Relaxed structures from a DFT study of these cases:
- the reaction C4H12NOSi* + H2 → C4H13NOSi + H* at a full inhibitor layer of bis(dimethylamino)dimethylsilane (bound by SiMe2(NMe2)2 + H* → SiC4H12N* + C2H7N; 2.3 per nm²) on hydroxylated monoclinic ZrO2(-111), with 4.5 bridging OH per nm²
- H2 adsorbed on a full inhibitor layer of bis(dimethylamino)dimethylsilane (bound by SiMe2(NMe2)2 + H* → SiC4H12N* + C2H7N; 2.3 per nm²) on hydroxylated monoclinic ZrO2(-111), with 4.5 bridging OH per nm²
- the reaction C4H12NSi* + H2 → C4H13NSi + H* at a full inhibitor layer of bis(dimethylamino)dimethylsilane (bound by SiMe2(NMe2)2 + H* → SiC4H12N* + C2H7N; 2.3 per nm²) on hydroxylated monoclinic ZrO2(-111), with 4.5 bridging OH per nm²

They can include metastable forms and reference structures, such as a clean host or a free molecule. Learned potentials proposed many of the starting structures, and made any amorphous part.

A slab (C12H47N3O78Si3Zr36), relaxed in r2SCAN+rVV10 with the first 45 atoms held:
179
Lattice="11.9703 0 0 -4.9808 11.1149 0 0 0 30" pbc="T T F"
H 0.136 2.003 6.001
H 6.455 5.707 6.001
H 0.808 9.414 6
H 7.439 2.711 6.131
H 1.79 6.416 6.131
H -3.862 10.115 6.135
O -0.314 2.757 6.399
O 6.005 6.461 6.4
O 0.357 10.167 6.4
O 7.946 3.331 6.665
O 2.297 7.037 6.664
O -3.355 10.739 6.665
O 10.665 0.424 7.316
O 5.014 4.129 7.315
O -0.636 7.834 7.316
O 4.149 0.677 7.63
O 8.146 0.699 7.563
Zr 9.684 2.355 7.648
O -1.501 4.382 7.631
O 2.496 4.404 7.561
Zr 4.033 6.059 7.648
O -3.155 8.109 7.562
O 4.819 8.087 7.63
Zr -1.617 9.764 7.648
Zr 3.741 2.632 8.046
Zr -1.91 6.337 8.046
Zr 4.411 10.042 8.046
Zr 6.226 0.108 8.101
Zr 0.575 3.813 8.1
Zr 6.894 7.518 8.101
O 1.751 2.014 8.175
O 8.07 5.719 8.178
O 2.42 9.424 8.178
Zr 0.501 0.4 8.405
Zr 6.821 4.106 8.405
Zr 1.17 7.811 8.405
O 5.89 2.14 8.743
O 0.24 5.845 8.743
O 6.559 9.55 8.743
O -0.659 2.231 9.026
O 5.661 5.936 9.027
O 0.01 9.641 9.027
O 8.57 3.07 9.241
O 2.919 6.775 9.241
O -2.731 10.48 9.241
O 3.792 3.009 9.986
O -1.861 6.7 9.992
O 4.474 10.429 9.977
O 6.674 0.18 10.311
O 1.025 3.887 10.309
O 7.35 7.593 10.314
O 0.248 0.315 10.546
O 6.571 4.029 10.538
O 0.912 7.721 10.541
Zr 5.555 2.035 10.848
Zr 6.228 9.438 10.844
Zr -0.095 5.734 10.852
O 4.914 7.869 11.034
O 4.258 0.469 11.074
O -1.403 4.172 11.07
Zr -0.261 2.325 11.178
Zr 6.045 6.039 11.154
Zr 0.389 9.736 11.169
Zr 8.624 3.542 11.266
Zr 2.967 7.243 11.266
Zr -2.68 10.967 11.271
O 9.75 1.726 11.435
O 4.093 5.443 11.413
O -1.574 9.146 11.386
Zr 8.424 0.155 11.557
Zr 2.773 3.865 11.579
Zr -2.868 7.574 11.584
O 1.818 1.869 11.892
O 8.118 5.562 11.901
O 2.46 9.268 11.876
O 7.3 1.996 12.065
O 1.645 5.685 12.085
O -3.998 9.398 12.086
O 4.579 2.991 12.425
O -1.066 6.696 12.444
O 5.175 10.27 12.418
O -0.188 2.824 13.17
O 6.125 6.53 13.18
O 0.397 10.06 13.209
O 8.92 3.636 13.492
O 3.263 7.321 13.477
O -2.292 11.05 13.461
O 8.107 0.049 13.651
O 2.473 3.737 13.691
O -3.187 7.482 13.694
O 0.193 0.211 13.994
Zr 7.842 5.473 14.033
Zr 2.182 9.163 14.013
Zr 1.531 1.742 14.059
Zr 7.701 2.015 14.327
Zr -3.574 9.514 14.298
Zr 5.248 10.73 14.346
Zr 4.573 3.284 14.381
Zr 2.072 5.715 14.366
Zr -1.071 7.002 14.406
O 5.699 1.457 14.481
O 6.6 3.876 14.496
O 0.07 5.172 14.559
O 0.965 7.569 14.569
Zr -1.272 3.589 14.731
Zr 5.042 7.305 14.745
O 9.823 1.615 14.809
O 4.183 5.345 14.824
O 6.482 8.947 14.805
Zr -0.611 10.972 14.825
O -1.536 8.973 14.995
O 4.005 9.153 15.049
O -2.35 5.478 15.114
O 3.325 1.77 15.165
O 0.477 2.669 15.723
O 6.78 6.366 15.742
O 1.282 10.204 15.656
H 1.794 10.947 16.022
O -3.364 10.64 16.057
H 1.017 3.353 16.152
H 7.308 7.01 16.225
O 7.69 1.616 16.368
O 2.079 5.322 16.416
H 11.124 0.624 16.853
H 5.557 4.631 16.872
H 0.002 6.412 16.851
H 2.095 7.963 16.904
H 4.781 10.568 16.89
H 4.337 3.336 16.965
H 7.875 4.294 17.011
H -0.642 6.704 17.105
N 9.74 3.306 17.247
N 4.023 7.131 17.222
H -2.577 7.89 17.248
H 3.342 9.138 17.286
N -0.942 10.743 17.342
C 10.198 0.343 17.364
Si 8.913 1.712 17.425
C 4.695 4.26 17.428
H 9.222 5.351 17.428
H 5.386 1.251 17.529
Si 3.295 5.501 17.47
C 2.98 8.139 17.515
H -0.173 8.778 17.467
Si -2.697 10.365 17.49
H 3.666 1.679 17.612
C 8.781 4.372 17.613
H 5.627 8.361 17.829
C 4.405 0.94 17.906
H -0.525 4.355 17.944
H -0.38 2.596 17.994
H 5.916 6.621 18.028
C -2.953 8.583 18.004
C -0.099 9.724 17.995
H 0.943 10.04 17.973
C -1.065 3.426 18.148
C 5.167 7.407 18.11
H 7.938 8.423 18.103
H 10.464 0.016 18.373
H 5.021 3.969 18.431
H 1.487 1.379 18.493
H 2.69 8.102 18.574
H 8.505 4.303 18.673
C 1.578 0.344 18.828
H 4.456 0.906 19.002
H -2.501 8.318 18.962
H -0.393 9.587 19.045
C 8.147 1.62 19.134
H -4.399 11.111 19.107
H 7.298 2.297 19.242
H -1.377 3.447 19.201
C 2.543 5.418 19.184
H 4.85 7.489 19.159
H 7.771 0.603 19.288
H 1.651 6.042 19.278
H 2.237 4.385 19.377
H 2.195 0.332 19.73
H 8.857 1.825 19.94
H 3.244 5.696 19.976

A slab (C12H47N3O78Si3Zr36), relaxed in r2SCAN+rVV10 with the first 45 atoms held:
179
Lattice="11.9703 0 0 -4.9808 11.1149 0 0 0 30" pbc="T T F"
H 0.136 2.003 6.001
H 6.455 5.707 6.001
H 0.808 9.414 6
H 7.439 2.711 6.131
H 1.79 6.416 6.131
H -3.862 10.115 6.135
O -0.314 2.757 6.399
O 6.005 6.461 6.4
O 0.357 10.167 6.4
O 7.946 3.331 6.665
O 2.297 7.037 6.664
O -3.355 10.739 6.665
O 10.665 0.424 7.316
O 5.014 4.129 7.315
O -0.636 7.834 7.316
O 4.149 0.677 7.63
O 8.146 0.699 7.563
Zr 9.684 2.355 7.648
O -1.501 4.382 7.631
O 2.496 4.404 7.561
Zr 4.033 6.059 7.648
O -3.155 8.109 7.562
O 4.819 8.087 7.63
Zr -1.617 9.764 7.648
Zr 3.741 2.632 8.046
Zr -1.91 6.337 8.046
Zr 4.411 10.042 8.046
Zr 6.226 0.108 8.101
Zr 0.575 3.813 8.1
Zr 6.894 7.518 8.101
O 1.751 2.014 8.175
O 8.07 5.719 8.178
O 2.42 9.424 8.178
Zr 0.501 0.4 8.405
Zr 6.821 4.106 8.405
Zr 1.17 7.811 8.405
O 5.89 2.14 8.743
O 0.24 5.845 8.743
O 6.559 9.55 8.743
O -0.659 2.231 9.026
O 5.661 5.936 9.027
O 0.01 9.641 9.027
O 8.57 3.07 9.241
O 2.919 6.775 9.241
O -2.731 10.48 9.241
O 3.792 3.012 9.987
O -1.861 6.698 9.991
O 4.476 10.432 9.977
O 6.676 0.181 10.311
O 1.025 3.886 10.31
O 7.35 7.596 10.315
O 0.248 0.315 10.546
O 6.571 4.03 10.537
O 0.912 7.721 10.541
Zr 5.556 2.037 10.847
Zr 6.228 9.439 10.843
Zr -0.095 5.733 10.852
O 4.912 7.868 11.025
O 4.261 0.471 11.063
O -1.403 4.171 11.075
Zr -0.257 2.323 11.184
Zr 6.042 6.04 11.152
Zr 0.388 9.737 11.17
Zr 8.624 3.541 11.265
Zr 2.966 7.243 11.265
Zr -2.678 10.976 11.269
O 9.751 1.723 11.44
O 4.093 5.443 11.419
O -1.575 9.149 11.384
Zr 8.423 0.154 11.556
Zr 2.77 3.861 11.585
Zr -2.867 7.576 11.58
O 1.82 1.872 11.896
O 8.114 5.562 11.9
O 2.458 9.268 11.876
O 7.3 1.996 12.067
O 1.645 5.684 12.085
O -3.994 9.401 12.09
O 4.582 2.991 12.428
O -1.069 6.699 12.441
O 5.165 10.252 12.418
O -0.178 2.827 13.172
O 6.123 6.543 13.18
O 0.395 10.061 13.212
O -2.271 11.067 13.44
O 8.915 3.637 13.49
O 3.26 7.323 13.478
O 8.109 0.05 13.653
O 2.473 3.735 13.7
O -3.194 7.487 13.686
O 0.185 0.213 13.932
Zr 7.84 5.479 14.03
Zr 2.182 9.165 14.011
Zr 1.536 1.731 14.084
Zr 7.704 2.013 14.331
Zr -3.571 9.53 14.28
Zr 5.253 10.735 14.34
Zr 4.579 3.292 14.383
Zr 2.065 5.721 14.358
Zr -1.078 7.011 14.402
O 5.707 1.457 14.486
O 6.604 3.88 14.512
O 0.065 5.178 14.543
O 0.957 7.577 14.56
Zr -1.275 3.599 14.716
Zr 5.04 7.302 14.749
O 9.835 1.616 14.799
O 4.179 5.353 14.832
Zr -0.617 10.982 14.828
O 6.508 8.971 14.852
O -1.57 8.982 14.995
O 4.016 9.152 15.042
O -2.352 5.487 15.103
O 3.347 1.793 15.185
O 0.463 2.684 15.725
O 6.778 6.374 15.739
O 1.286 10.196 15.662
O -3.285 10.844 15.94
H 1.808 10.939 16.012
H 0.995 3.381 16.142
H 7.288 7.058 16.185
O 7.721 1.584 16.368
O 2.05 5.369 16.413
H 11.172 0.721 16.821
H 0.014 6.409 16.807
H 5.461 4.511 16.881
H 2.148 8.014 16.92
H 4.129 3.323 16.99
H 7.795 4.258 16.95
H -0.654 6.654 17.05
H 4.903 10.597 16.962
N 9.697 3.349 17.222
N 4.047 7.13 17.229
H -0.988 8.631 17.335
H 3.429 9.158 17.287
N -0.929 10.731 17.326
C 10.285 0.414 17.382
Si 8.939 1.727 17.424
C 4.578 4.212 17.45
H 9.096 5.37 17.368
Si -2.719 10.873 17.446
Si 3.254 5.53 17.482
C 3.04 8.171 17.526
C 8.69 4.378 17.561
H 0.606 9.325 17.604
H 5.89 0.567 17.734
H 4.503 1.646 17.682
H 2.117 2.211 17.829
H 5.701 8.289 17.839
C -0.452 9.432 17.831
H -0.641 4.505 17.916
H -3.256 8.472 17.892
C 4.836 0.664 17.996
H -0.385 2.764 17.964
H 5.92 6.541 18.027
C -1.121 3.545 18.122
C 5.202 7.355 18.116
H 10.604 0.151 18.396
C 1.885 1.311 18.399
C -3.422 9.426 18.401
H 4.893 3.906 18.451
H 7.469 9.575 18.485
H 8.404 4.311 18.62
H 2.756 8.148 18.586
H 0.825 1.333 18.656
H -0.6 9.354 18.915
H 4.751 0.596 19.089
C 8.193 1.629 19.142
H 7.3 2.25 19.241
H -1.43 3.548 19.176
C 2.482 5.494 19.188
H 4.89 7.445 19.166
H 7.892 0.594 19.337
H 2.448 1.339 19.335
H 1.609 6.146 19.261
H 2.143 4.473 19.39
H -3.02 9.339 19.413
H 8.897 1.91 19.93
H 3.181 5.764 19.984

A slab (C12H45N3O78Si3Zr36), relaxed in r2SCAN+rVV10 with the first 45 atoms held:
177
Lattice="11.9703 0 0 -4.9808 11.1149 0 0 0 30" pbc="T T F"
H 0.136 2.003 6.001
H 6.455 5.707 6.001
H 0.808 9.414 6
H 7.439 2.711 6.131
H 1.79 6.416 6.131
H -3.862 10.115 6.135
O -0.314 2.757 6.399
O 6.005 6.461 6.4
O 0.357 10.167 6.4
O 7.946 3.331 6.665
O 2.297 7.037 6.664
O -3.355 10.739 6.665
O 10.665 0.424 7.316
O 5.014 4.129 7.315
O -0.636 7.834 7.316
O 4.149 0.677 7.63
O 8.146 0.699 7.563
Zr 9.684 2.355 7.648
O -1.501 4.382 7.631
O 2.496 4.404 7.561
Zr 4.033 6.059 7.648
O -3.155 8.109 7.562
O 4.819 8.087 7.63
Zr -1.617 9.764 7.648
Zr 3.741 2.632 8.046
Zr -1.91 6.337 8.046
Zr 4.411 10.042 8.046
Zr 6.226 0.108 8.101
Zr 0.575 3.813 8.1
Zr 6.894 7.518 8.101
O 1.751 2.014 8.175
O 8.07 5.719 8.178
O 2.42 9.424 8.178
Zr 0.501 0.4 8.405
Zr 6.821 4.106 8.405
Zr 1.17 7.811 8.405
O 5.89 2.14 8.743
O 0.24 5.845 8.743
O 6.559 9.55 8.743
O -0.659 2.231 9.026
O 5.661 5.936 9.027
O 0.01 9.641 9.027
O 8.57 3.07 9.241
O 2.919 6.775 9.241
O -2.731 10.48 9.241
O 3.793 3.009 9.989
O -1.861 6.702 9.989
O 4.473 10.429 9.978
O 6.675 0.18 10.313
O 1.028 3.886 10.308
O 7.348 7.595 10.313
O 0.247 0.316 10.545
O 6.569 4.027 10.538
O 0.913 7.721 10.541
Zr -0.092 5.73 10.846
Zr 6.227 9.439 10.844
Zr 5.555 2.035 10.85
O 4.913 7.868 11.038
O 4.259 0.469 11.073
O -1.404 4.172 11.067
Zr -0.261 2.326 11.175
Zr 6.044 6.038 11.153
Zr 0.39 9.736 11.17
Zr 8.623 3.54 11.264
Zr 2.966 7.241 11.268
Zr -2.679 10.968 11.27
O 9.749 1.725 11.435
O 4.093 5.44 11.413
O -1.573 9.147 11.388
Zr 8.424 0.155 11.56
Zr 2.774 3.864 11.585
Zr -2.873 7.578 11.577
O 1.819 1.869 11.891
O 8.117 5.561 11.895
O 2.462 9.265 11.879
O 7.299 1.995 12.071
O 1.644 5.683 12.087
O -3.998 9.403 12.085
O 4.58 2.985 12.435
O -1.068 6.695 12.429
O 5.178 10.272 12.42
O -0.183 2.829 13.163
O 6.122 6.521 13.18
O 0.404 10.066 13.211
O 8.917 3.639 13.492
O 3.261 7.316 13.485
O -2.291 11.061 13.461
O 8.108 0.046 13.657
O 2.474 3.733 13.7
O -3.198 7.481 13.68
O 0.195 0.213 14.005
Zr 7.84 5.476 14.027
Zr 2.186 9.159 14.016
Zr 1.533 1.745 14.055
Zr 7.706 2.012 14.338
Zr -3.571 9.518 14.304
Zr 5.25 10.727 14.348
Zr 4.575 3.276 14.394
Zr 2.068 5.715 14.379
Zr -1.071 7.007 14.378
O 5.705 1.451 14.502
O 6.603 3.871 14.508
O 0.068 5.179 14.559
O 0.961 7.574 14.579
Zr -1.276 3.599 14.719
O 9.832 1.616 14.798
O 4.187 5.336 14.828
Zr 5.043 7.297 14.75
O 6.485 8.942 14.805
Zr -0.609 10.965 14.829
O -1.541 8.974 14.946
O -2.344 5.495 15.103
O 4.009 9.15 15.056
O 3.326 1.758 15.191
O 0.467 2.677 15.713
O 6.785 6.366 15.736
O 1.295 10.194 15.669
H 1.817 10.94 16.012
H 0.999 3.371 16.136
O -3.346 10.619 16.069
H 7.3 7.04 16.192
O 7.732 1.595 16.378
O 2.079 5.326 16.418
H 11.189 0.741 16.816
H 5.49 4.443 16.846
H 7.78 4.255 16.931
H 2.184 7.962 16.927
H 4.169 3.243 17.011
H 4.919 10.62 16.986
N 9.699 3.381 17.199
N 4.084 7.083 17.23
H 9.066 5.393 17.334
H -1.105 8.489 17.263
H 3.46 9.109 17.308
N -0.935 10.597 17.337
C 10.306 0.444 17.39
Si 8.956 1.751 17.427
C 4.617 4.152 17.435
H 0.539 9.105 17.448
C 8.676 4.396 17.535
Si 3.293 5.475 17.474
C 3.074 8.119 17.537
Si -2.715 10.786 17.533
H 4.637 1.471 17.75
H 2.22 2.15 17.681
H 5.931 0.28 17.84
H -0.639 4.589 17.798
C -0.495 9.247 17.75
H -0.364 2.853 17.944
H 5.74 8.241 17.85
H 5.956 6.491 18.027
C 4.878 0.458 18.06
C -1.107 3.635 18.068
C 5.239 7.304 18.119
C 1.953 1.321 18.336
H -3.281 8.46 18.269
H 10.635 0.194 18.404
H 4.956 3.873 18.437
H 0.892 1.404 18.575
H 8.398 4.331 18.596
H 2.786 8.083 18.596
C -3.388 9.468 18.678
H -0.578 9.129 18.838
H 7.515 9.654 18.822
H 4.744 0.382 19.148
H -1.401 3.694 19.125
C 8.223 1.671 19.151
H 7.315 2.27 19.24
C 2.54 5.428 19.189
H 4.925 7.388 19.169
H 2.509 1.418 19.273
H 1.673 6.085 19.279
H 7.953 0.634 19.374
H 2.194 4.406 19.378
H -2.917 9.48 19.665
H 8.926 1.991 19.927
H 3.249 5.68 19.982

A slab (C8H34N2O77Si2Zr36), relaxed in r2SCAN+rVV10 with the first 45 atoms held:
159
Lattice="11.9703 0 0 -4.9808 11.1149 0 0 0 30" pbc="T T F"
H 0.136 2.003 6.001
H 6.455 5.707 6.001
H 0.808 9.414 6
H 7.439 2.711 6.131
H 1.79 6.416 6.131
H -3.862 10.115 6.135
O -0.314 2.757 6.399
O 6.005 6.461 6.4
O 0.357 10.167 6.4
O 7.946 3.331 6.665
O 2.297 7.037 6.664
O -3.355 10.739 6.665
O 10.665 0.424 7.316
O 5.014 4.129 7.315
O -0.636 7.834 7.316
O 4.149 0.677 7.63
O 8.146 0.699 7.563
Zr 9.684 2.355 7.648
O -1.501 4.382 7.631
O 2.496 4.404 7.561
Zr 4.033 6.059 7.648
O -3.155 8.109 7.562
O 4.819 8.087 7.63
Zr -1.617 9.764 7.648
Zr 3.741 2.632 8.046
Zr -1.91 6.337 8.046
Zr 4.411 10.042 8.046
Zr 6.226 0.108 8.101
Zr 0.575 3.813 8.1
Zr 6.894 7.518 8.101
O 1.751 2.014 8.175
O 8.07 5.719 8.178
O 2.42 9.424 8.178
Zr 0.501 0.4 8.405
Zr 6.821 4.106 8.405
Zr 1.17 7.811 8.405
O 5.89 2.14 8.743
O 0.24 5.845 8.743
O 6.559 9.55 8.743
O -0.659 2.231 9.026
O 5.661 5.936 9.027
O 0.01 9.641 9.027
O 8.57 3.07 9.241
O 2.919 6.775 9.241
O -2.731 10.48 9.241
O 3.79 3.01 9.986
O -1.855 6.708 9.993
O 4.481 10.453 9.974
O 6.677 0.188 10.307
O 1.027 3.899 10.317
O 7.357 7.592 10.317
O 0.249 0.322 10.545
O 6.571 4.032 10.537
O 0.907 7.72 10.546
Zr 5.557 2.036 10.843
Zr 6.228 9.445 10.842
Zr -0.096 5.733 10.852
O 4.254 0.47 11.043
O -1.412 4.166 11.032
O 4.919 7.872 10.99
Zr -0.264 2.332 11.185
Zr 6.033 6.04 11.152
Zr 2.968 7.267 11.246
Zr 0.394 9.742 11.18
Zr 8.621 3.548 11.275
Zr -2.675 10.976 11.268
O 4.085 5.444 11.402
O -1.562 9.133 11.425
O 9.762 1.733 11.472
Zr 8.42 0.159 11.559
Zr 2.77 3.865 11.589
Zr -2.872 7.564 11.581
O 1.808 1.878 11.895
O 8.091 5.567 11.921
O 2.466 9.289 11.864
O 7.301 2.001 12.069
O 1.647 5.698 12.111
O -3.992 9.4 12.08
O 4.578 2.985 12.422
O 5.159 10.247 12.415
O -1.118 6.589 12.459
O -0.152 2.954 13.179
O 6.081 6.522 13.196
O 0.439 10.154 13.195
O 3.352 7.347 13.37
O -2.26 11.074 13.429
O 8.921 3.656 13.501
O 8.131 0.068 13.665
O 2.472 3.758 13.7
O -3.198 7.496 13.694
O 0.186 0.242 13.88
Zr 2.222 9.169 14.022
Zr 1.556 1.74 14.072
Zr 7.828 5.492 14.053
O 0.9 7.616 14.19
Zr 7.718 2.032 14.344
Zr 2.107 5.816 14.3
Zr -3.583 9.537 14.261
Zr 5.267 10.751 14.336
Zr 4.578 3.29 14.375
Zr -1.07 7.04 14.396
O 5.721 1.467 14.521
O 6.604 3.893 14.513
Zr -1.249 3.61 14.743
Zr 4.969 7.279 14.741
O 9.853 1.656 14.808
O 6.511 8.988 14.823
Zr -0.596 10.994 14.803
O 0.212 5.267 14.942
O 4.141 5.281 14.908
O -1.546 8.977 15.001
O -2.317 5.481 15.082
O 4.044 9.184 15.058
O 3.343 1.806 15.17
O 0.429 2.575 15.731
H 2.845 7.042 15.746
O 1.279 10.143 15.656
O 6.712 6.402 15.769
O -3.285 10.858 15.904
H 1.808 10.85 16.061
H 7.209 7.106 16.202
H 0.961 3.154 16.284
O 7.722 1.647 16.38
H 11.099 0.627 16.834
H 7.84 4.31 16.976
H 4.737 10.593 16.972
N 9.729 3.363 17.243
N -0.912 10.843 17.294
C 10.195 0.373 17.397
H 9.17 5.399 17.37
H -2.838 8.232 17.449
H -0.494 8.773 17.43
Si -2.707 10.712 17.399
H 5.691 1.07 17.531
H 4.1 1.836 17.49
Si 8.929 1.758 17.45
C 8.744 4.417 17.576
C 4.65 0.97 17.85
H -0.563 4.477 17.886
C -0.241 9.698 17.945
H 0.839 9.819 17.893
H -0.388 2.717 18.032
H 7.655 9.008 18.043
C -1.084 3.545 18.137
C -3.221 9.045 18.072
H 1.862 1.927 18.173
H 10.503 0.077 18.403
C 1.693 0.925 18.571
H 8.466 4.37 18.637
H 0.627 0.815 18.77
H 4.626 0.963 18.947
H -0.535 9.621 19
H -2.91 8.856 19.101
C 8.17 1.694 19.163
H -1.395 3.615 19.188
H 7.805 0.678 19.347
H 7.319 2.368 19.267
H 2.217 0.853 19.528
H 8.889 1.923 19.954

A molecule (C4H13NOSi), relaxed in r2SCAN+rVV10:
20
C4H13NOSi
O -0.776 -1.041 -1.851
Si -0.238 -0.744 -0.315
C -1.737 -1.091 0.731
H -2.562 -0.427 0.461
H -2.085 -2.117 0.597
H -1.523 -0.944 1.791
C 1.175 -1.864 0.152
H 2.073 -1.661 -0.436
H 0.885 -2.901 -0.035
H 1.44 -1.786 1.208
C -0.618 1.952 -0.585
N 0.306 0.889 -0.237
C 1.384 1.35 0.612
H -0.099 2.755 -1.122
H -1.407 1.572 -1.235
H -1.09 2.401 0.302
H 1.945 2.152 0.117
H 2.081 0.541 0.827
H 1.021 1.751 1.571
H -0.175 -0.789 -2.555
